Relaxed crystal structures

Re (Im-3m), relaxed in r2SCAN:
{"group": "Im-3m", "cell": {"a": 3.096}, "sites": [["Re", "2a", 0, 0, 0]]}

W3Re (Fm-3m), relaxed in PBEsol:
{"group": "Fm-3m", "cell": {"a": 6.271}, "sites": [["Re", "4a", 0, 0, 0], ["W", "4b", 0.5, 0.5, 0.5], ["W", "8c", 0.25, 0.25, 0.25]]}

Nb4W5 (I4/mmm), relaxed in r2SCAN:
{"group": "I4/mmm", "cell": {"a": 3.218, "c": 29.037}, "sites": [["W", "2a", 0, 0, 0], ["W", "4e", 0, 0, 0.1116], ["W", "4e", 0, 0, 0.2238], ["Nb", "4e", 0, 0, 0.3332], ["Nb", "4e", 0, 0, 0.4443]]}

W3Si4 (I4mm), relaxed in r2SCAN:
{"group": "I4mm", "cell": {"a": 3.222, "c": 18.942}, "sites": [["W", "2a", 0, 0, 0], ["W", "2a", 0, 0, 0.5876], ["Si", "2a", 0, 0, 0.1566], ["W", "2a", 0, 0, 0.7391], ["Si", "2a", 0, 0, 0.3003], ["Si", "2a", 0, 0, 0.8689], ["Si", "2a", 0, 0, 0.4394]]}

W3Si4 (I4/mmm), relaxed in LDA:
{"group": "I4/mmm", "cell": {"a": 3.157, "c": 18.894}, "sites": [["W", "2a", 0, 0, 0], ["W", "4e", 0, 0, 0.2948], ["Si", "4e", 0, 0, 0.1408], ["Si", "4e", 0, 0, 0.4312]]}

Nb5W4 (I4/mmm), relaxed in r2SCAN:
{"group": "I4/mmm", "cell": {"a": 3.233, "c": 29.156}, "sites": [["Nb", "2a", 0, 0, 0], ["Nb", "4e", 0, 0, 0.1105], ["Nb", "4e", 0, 0, 0.2205], ["W", "4e", 0, 0, 0.3338], ["W", "4e", 0, 0, 0.4448]]}
